Relaxed surfaces of RhAl3S6 (Fdd2)

Miller indices refer to the conventional cell with roughly a = 9.6 Å, b = 6.8 Å, c = 21.0 Å. A slab's termination, or an adsorbate's site, needn't be the most stable one. Unless it was free, the lattice is the bulk crystal's, which may come from another functional.

A (100) slab (12 Al, 4 Rh and 24 S atoms), relaxed in r2SCAN+D4 with the first 20 atoms held:
40
Lattice="6.938 0 0 -3.469 10.2895 0 0 0 22.0155" pbc="T T F"
S 3.539 6.773 9.64
S 0.024 0.008 9.704
S 3.406 3.522 9.661
S 3.445 0.008 9.841
Al 1.734 1.6 9.773
Al 5.203 5.133 9.773
Rh 1.734 5.166 9.773
Al -1.734 8.695 9.773
S 0.063 3.522 9.884
S -0.07 6.773 9.905
S 1.664 1.628 12.111
S -1.672 8.666 12.132
Rh 3.469 0.022 12.243
Al 0 3.55 12.243
S 1.711 5.153 12.174
Al 0 6.745 12.243
Al 3.469 10.278 12.243
S -1.711 5.153 12.312
S 5.274 1.628 12.375
S 1.672 8.666 12.354
S 4.954 1.568 6.829
S 1.896 8.656 7.012
S 5.099 5.199 7.156
S 1.753 5.059 7.346
Rh 6.856 0.084 7.402
S 1.794 1.604 7.422
Al 3.582 3.507 7.407
Al 3.335 6.712 7.418
S -1.869 8.749 7.378
Al 0.083 10.229 7.493
Al 1.817 5.084 14.522
Al 5.07 1.568 14.597
S -0.135 3.604 14.638
Rh 5.121 5.229 14.613
S 0.059 6.749 14.593
Al 1.847 8.651 14.609
S 0.019 10.204 14.67
S 6.834 0.054 14.86
S 3.631 3.511 15.003
S 3.219 6.713 15.186

A (100) slab with H added as an adsorbate (12 Al, 1 H, 4 Rh and 24 S atoms, net moment 1 μB), relaxed in r2SCAN+D4 with the first 20 atoms held:
41
Lattice="6.938 0 0 -3.469 10.2895 0 0 0 22.0155" pbc="T T F"
S 4.954 1.568 5.579
S 1.896 8.656 5.762
S 5.099 5.199 5.906
S 1.753 5.059 6.096
S -1.869 8.749 6.128
Rh 6.856 0.084 6.152
S 1.794 1.604 6.172
Al 3.582 3.507 6.157
Al 3.335 6.712 6.168
Al 0.083 10.229 6.243
S 3.406 3.522 8.411
S 3.539 6.773 8.39
S 0.024 0.008 8.454
Al 1.734 1.6 8.523
Al 5.203 5.133 8.523
Rh 1.734 5.166 8.523
Al -1.734 8.695 8.523
S 3.445 0.008 8.591
S 0.063 3.522 8.634
S -0.07 6.773 8.655
S 1.742 1.584 10.925
S -1.626 8.683 10.876
Al -0.1 3.564 10.998
S 5.115 5.108 11.018
S 1.625 5.165 10.967
Al -0.174 6.735 10.996
S 1.791 8.607 11.013
Rh 0.105 10.259 11.013
S 5.386 1.569 11.061
Al -3.34 10.266 11.423
Al 2.185 4.558 13.137
Al 5.167 1.504 13.314
Al 1.881 8.474 13.288
S 0.02 3.61 13.417
S -0.311 6.984 13.414
H -1.146 8.037 13.445
S 0.151 10.129 13.421
Rh 5.155 5.169 13.576
S 3.423 10.203 13.735
S 3.84 3.289 14.044
S 2.998 6.476 14.021

A (100) slab with H added as an adsorbate (12 Al, 1 H, 4 Rh and 24 S atoms, net moment 1 μB), relaxed in r2SCAN+D4 with the first 20 atoms held:
41
Lattice="6.938 0 0 -3.469 10.2895 0 0 0 22.0155" pbc="T T F"
S 4.954 1.568 5.579
S 1.896 8.656 5.762
S 5.099 5.199 5.906
S 1.753 5.059 6.096
S -1.869 8.749 6.128
Rh 6.856 0.084 6.152
S 1.794 1.604 6.172
Al 3.582 3.507 6.157
Al 3.335 6.712 6.168
Al 0.083 10.229 6.243
S 3.406 3.522 8.411
S 3.539 6.773 8.39
S 0.024 0.008 8.454
Al 1.734 1.6 8.523
Al 5.203 5.133 8.523
Rh 1.734 5.166 8.523
Al -1.734 8.695 8.523
S 3.445 0.008 8.591
S 0.063 3.522 8.634
S -0.07 6.773 8.655
S 1.618 1.559 10.903
S 1.721 5.17 10.91
S -1.673 8.667 10.928
Rh 3.444 0.034 10.993
Al -0.015 3.577 11.036
Al -0.051 6.725 11.018
S 1.701 8.678 10.999
S 5.283 1.652 11.078
S -1.722 5.141 11.078
Al 3.446 10.275 11.485
Al 2.059 4.905 13.186
Al 1.265 8.811 13.214
Al 4.794 1.592 13.284
S 3.111 0.063 13.399
S 0.2 3.517 13.421
S 0.329 6.731 13.453
Rh -1.502 5.149 13.638
S 3.606 6.59 13.787
S 2.971 10.246 13.81
S 3.846 3.511 14.047
H 3.266 6.587 15.093

A (100) slab with H added as an adsorbate (12 Al, 1 H, 4 Rh and 24 S atoms, net moment 1 μB), relaxed in r2SCAN+D4 with the first 20 atoms held:
41
Lattice="6.938 0 0 -3.469 10.2895 0 0 0 22.0155" pbc="T T F"
S 4.954 1.568 5.579
S 1.896 8.656 5.762
S 5.099 5.199 5.906
S 1.753 5.059 6.096
S -1.869 8.749 6.128
Rh 6.856 0.084 6.152
S 1.794 1.604 6.172
Al 3.582 3.507 6.157
Al 3.335 6.712 6.168
Al 0.083 10.229 6.243
S 3.406 3.522 8.411
S 3.539 6.773 8.39
S 0.024 0.008 8.454
Al 1.734 1.6 8.523
Al 5.203 5.133 8.523
Rh 1.734 5.166 8.523
Al -1.734 8.695 8.523
S 3.445 0.008 8.591
S 0.063 3.522 8.634
S -0.07 6.773 8.655
S 1.704 1.561 10.915
S 1.612 5.132 10.93
S -1.616 8.666 10.916
Al -0.136 3.566 11.003
S 5.082 5.117 10.96
Al -0.171 6.703 11.018
S 1.816 8.663 11.029
Rh 0.085 10.273 11.013
S 5.347 1.597 11.068
Al -3.374 10.272 11.51
Al 5.077 1.601 13.328
Al 1.78 5.081 13.267
Al 1.808 8.541 13.32
S -0.12 3.566 13.419
S 0.05 6.754 13.356
S 0.068 10.187 13.403
Rh 5.13 5.201 13.582
S 6.796 0.005 13.796
S 3.653 3.499 13.862
S 3.173 6.658 14.02
H -1.583 5.246 15.092

A (100) slab (12 Al, 4 Rh and 24 S atoms), relaxed in r2SCAN+D4 with the first 20 atoms held:
40
Lattice="6.938 0 0 -3.469 10.2895 0 0 0 22.0155" pbc="T T F"
S 4.954 1.568 5.579
S 1.896 8.656 5.762
S 5.099 5.199 5.906
S 1.753 5.059 6.096
S -1.869 8.749 6.128
Rh 6.856 0.084 6.152
S 1.794 1.604 6.172
Al 3.582 3.507 6.157
Al 3.335 6.712 6.168
Al 0.083 10.229 6.243
S 3.406 3.522 8.411
S 3.539 6.773 8.39
S 0.024 0.008 8.454
Al 1.734 1.6 8.523
Al 5.203 5.133 8.523
Rh 1.734 5.166 8.523
Al -1.734 8.695 8.523
S 3.445 0.008 8.591
S 0.063 3.522 8.634
S -0.07 6.773 8.655
S 1.72 1.617 10.911
S 1.738 5.153 10.934
S -1.618 8.68 10.924
Rh 3.556 0.003 11.012
S 5.372 1.607 11.026
Al 0.041 3.536 11.018
Al 0.046 6.795 11.04
S 1.775 8.663 11.019
S -1.652 5.183 11.182
Al 0.129 0.017 11.473
Al 5.025 1.61 13.269
Al 1.879 5.076 13.265
Al 1.813 8.578 13.317
S -0.058 3.599 13.429
S 0.142 6.759 13.406
S 0.051 10.193 13.41
Rh -1.736 5.233 13.456
S 6.787 0.046 13.755
S 3.701 3.517 13.796
S 3.279 6.7 13.942

A (100) slab (12 Al, 4 Rh and 24 S atoms), relaxed in HSE06+D4 with the first 20 atoms held:
40
Lattice="6.938 0 0 -3.469 10.2895 0 0 0 22.0155" pbc="T T F"
S 4.954 1.568 5.579
S 1.896 8.656 5.762
S 5.099 5.199 5.906
S 1.753 5.059 6.096
S -1.869 8.749 6.128
Rh 6.856 0.084 6.152
S 1.794 1.604 6.172
Al 3.582 3.507 6.157
Al 3.335 6.712 6.168
Al 0.083 10.229 6.243
S 3.406 3.522 8.411
S 3.539 6.773 8.39
S 0.024 0.008 8.454
Al 1.734 1.6 8.523
Al 5.203 5.133 8.523
Rh 1.734 5.166 8.523
Al -1.734 8.695 8.523
S 3.445 0.008 8.591
S 0.063 3.522 8.634
S -0.07 6.773 8.655
S 1.724 1.617 10.887
S 1.729 5.156 10.895
S -1.612 8.69 10.898
Rh 3.552 0.004 10.977
S 5.363 1.609 10.964
Al 0.037 3.543 10.989
Al 0.04 6.795 11.005
S 1.757 8.668 10.963
S -1.651 5.182 11.152
Al 0.113 0.025 11.4
Al 5.015 1.602 13.2
Al 1.875 5.086 13.205
Al 1.823 8.584 13.25
S 0.143 6.77 13.346
S -0.054 3.613 13.368
Rh -1.726 5.237 13.404
S 0.055 10.183 13.355
S 6.78 0.059 13.679
S 3.721 3.525 13.713
S 3.283 6.699 13.866

A (100) slab with H added as an adsorbate (12 Al, 1 H, 4 Rh and 24 S atoms, net moment 1 μB), relaxed in HSE06+D4 with the first 20 atoms held:
41
Lattice="6.938 0 0 -3.469 10.2895 0 0 0 22.0155" pbc="T T F"
S 4.954 1.568 5.579
S 1.896 8.656 5.762
S 5.099 5.199 5.906
S 1.753 5.059 6.096
S -1.869 8.749 6.128
Rh 6.856 0.084 6.152
S 1.794 1.604 6.172
Al 3.582 3.507 6.157
Al 3.335 6.712 6.168
Al 0.083 10.229 6.243
S 3.406 3.522 8.411
S 3.539 6.773 8.39
S 0.024 0.008 8.454
Al 1.734 1.6 8.523
Al 5.203 5.133 8.523
Rh 1.734 5.166 8.523
Al -1.734 8.695 8.523
S 3.445 0.008 8.591
S 0.063 3.522 8.634
S -0.07 6.773 8.655
S 1.627 1.557 10.88
S 1.698 5.179 10.872
S -1.663 8.681 10.903
S 1.691 8.688 10.945
Rh 3.444 0.039 10.957
S 5.276 1.658 11.011
Al -0.037 3.593 11
S 5.194 5.146 11.032
Al -0.073 6.727 10.993
Al 3.434 10.283 11.408
Al 2.069 4.889 13.117
Al 4.805 1.593 13.211
Al 1.264 8.821 13.151
S 3.119 0.074 13.341
S 0.192 3.527 13.358
S 0.326 6.742 13.382
Rh -1.503 5.156 13.575
S 3.594 6.586 13.709
S 2.972 10.253 13.732
S 3.856 3.515 13.966
H 3.262 6.585 15.016

A (100) slab with H added as an adsorbate (12 Al, 1 H, 4 Rh and 24 S atoms, net moment 1 μB), relaxed in HSE06+D4 with the first 20 atoms held:
41
Lattice="6.938 0 0 -3.469 10.2895 0 0 0 22.0155" pbc="T T F"
S 4.954 1.568 5.579
S 1.896 8.656 5.762
S 5.099 5.199 5.906
S 1.753 5.059 6.096
S -1.869 8.749 6.128
Rh 6.856 0.084 6.152
S 1.794 1.604 6.172
Al 3.582 3.507 6.157
Al 3.335 6.712 6.168
Al 0.083 10.229 6.243
S 3.406 3.522 8.411
S 3.539 6.773 8.39
S 0.024 0.008 8.454
Al 1.734 1.6 8.523
Al 5.203 5.133 8.523
Rh 1.734 5.166 8.523
Al -1.734 8.695 8.523
S 3.445 0.008 8.591
S 0.063 3.522 8.634
S -0.07 6.773 8.655
S 1.76 1.575 10.899
S 1.594 5.18 10.925
S 1.805 8.622 10.945
S -1.607 8.692 10.855
S 5.377 1.58 10.998
Al -0.128 3.58 10.966
S 5.083 5.105 10.976
Al -0.218 6.725 10.969
Rh 0.114 10.257 10.973
Al -3.353 10.276 11.336
Al 2.176 4.554 13.064
Al 5.169 1.494 13.24
Al 1.919 8.481 13.204
S 0.015 3.611 13.35
S -0.306 6.979 13.353
H -1.141 8.03 13.398
S 0.178 10.106 13.361
Rh 5.156 5.17 13.521
S 3.436 10.218 13.649
S 3 6.469 13.945
S 3.841 3.292 13.95
